Relaxed structures: P-6m2 NbN(10-10) on Fm-3m SrTe(100)

5 cells of NbN(10-10) on 2 of SrTe(100), with [2-423] along [001]; the film is strained by +4.0% and +1.3% in the plane and −1.3% along its normal. The learned potential PET-MAD placed the film on the substrate, for up to three pairs of terminations. DFT then relaxed up to 6 Å on each side of the interface, with the rest of the substrate held and the rest of the film rigid, and the same atoms of each slab alone.

The interface (25 N, 25 Nb, 12 Sr and 12 Te atoms), relaxed in r2SCAN+rVV10:
74
Lattice="4.723 4.723 0 -4.723 4.723 0 0 0 43.2" pbc="T T F"
Te 0.004 0.004 6.512
Te 0.004 4.727 6.512
Sr -2.355 2.364 6.638
Sr -2.355 7.087 6.638
Te -2.358 2.366 9.897
Te 2.365 2.366 9.897
Sr -4.716 4.728 9.854
Sr 0.007 4.728 9.854
Te 0 0 13.204
Sr -2.361 2.361 13.204
Sr 2.361 2.361 13.204
Te 0 4.723 13.204
Sr 0 0 16.544
Te -2.362 2.362 16.544
Te 2.361 2.361 16.544
Sr 0 4.723 16.544
Sr 2.353 2.365 19.834
Te -0.01 4.726 19.901
Te 4.713 4.728 19.908
Sr 2.351 7.088 19.894
Te 2.348 2.369 23.146
Te 2.337 7.091 23.196
Sr -0.025 4.728 23.283
Sr 4.71 4.733 23.315
N -0.472 3.384 25.947
N 0.37 6.139 25.95
N -3.406 4.341 25.952
N 3.296 5.179 25.96
N 2.307 2.401 26.125
Nb 2.307 7.123 26.442
Nb 0.424 1.457 26.613
Nb 1.369 4.294 26.618
Nb -1.474 5.231 26.612
Nb -0.533 8.068 26.615
N -0.996 1.933 28.302
N -0.055 4.762 28.335
N -2.892 5.688 28.349
N 0.888 7.592 28.302
N 2.784 3.835 28.352
Nb -1.948 3.806 29.141
Nb 1.84 5.718 29.142
Nb 0.888 2.874 29.166
Nb 4.669 4.762 29.161
Nb -0.997 6.649 29.165
N 2.308 2.4 30.844
N -0.526 3.345 30.844
N -3.36 4.289 30.844
N 3.252 5.234 30.844
N 0.418 6.179 30.844
Nb 0.417 1.456 31.683
Nb 1.362 4.289 31.683
Nb -1.472 5.234 31.683
Nb 2.306 7.123 31.683
Nb -0.528 8.068 31.683
N -1.002 1.928 33.355
N 2.777 3.817 33.355
N -0.057 4.762 33.355
N -2.891 5.706 33.355
N 0.888 7.596 33.355
Nb 0.89 2.872 34.213
Nb -1.944 3.817 34.213
Nb 4.669 4.761 34.213
Nb 1.835 5.706 34.213
Nb -0.999 6.651 34.213
N 2.306 2.397 35.909
N -0.528 3.342 35.909
N -3.361 4.286 35.909
N 3.251 5.231 35.909
N 0.417 6.176 35.909
Nb 0.416 1.454 36.658
Nb 1.361 4.288 36.658
Nb -1.473 5.232 36.658
Nb 2.305 7.122 36.658
Nb -0.528 8.066 36.658

The strained slab of P-6m2 NbN(10-10) alone (25 N and 25 Nb atoms), relaxed in r2SCAN+rVV10:
50
Lattice="4.723 4.723 0 -4.723 4.723 0 0 0 24" pbc="T T F"
N 2.302 2.406 6.702
N -0.532 3.351 6.702
N -3.366 4.295 6.702
N 3.246 5.24 6.702
N 0.412 6.184 6.702
Nb 0.411 1.462 7.258
Nb 1.356 4.295 7.258
Nb -1.478 5.24 7.258
Nb 2.301 7.129 7.258
Nb -0.533 8.074 7.258
N -1.004 1.933 9.025
N 2.775 3.822 9.025
N -0.059 4.767 9.025
N -2.893 5.712 9.025
N 0.886 7.601 9.025
Nb 0.885 2.878 9.844
Nb -1.949 3.822 9.844
Nb 4.664 4.767 9.844
Nb 1.83 5.712 9.844
Nb -1.004 6.656 9.844
N 2.303 2.405 11.535
N -0.531 3.35 11.535
N -3.365 4.295 11.535
N 3.247 5.239 11.535
N 0.414 6.184 11.535
Nb 0.412 1.461 12.374
Nb 1.357 4.295 12.374
Nb -1.477 5.239 12.374
Nb 2.301 7.128 12.374
Nb -0.532 8.073 12.374
N -1.007 1.933 14.046
N 2.772 3.822 14.046
N -0.062 4.767 14.046
N -2.896 5.712 14.046
N 0.883 7.601 14.046
Nb 0.885 2.877 14.903
Nb -1.949 3.822 14.903
Nb 4.664 4.767 14.903
Nb 1.83 5.711 14.903
Nb -1.004 6.656 14.903
N 2.301 2.402 16.6
N -0.533 3.347 16.6
N -3.366 4.292 16.6
N 3.246 5.236 16.6
N 0.412 6.181 16.6
Nb 0.411 1.459 17.349
Nb 1.356 4.293 17.349
Nb -1.478 5.237 17.349
Nb 2.3 7.127 17.349
Nb -0.533 8.071 17.349
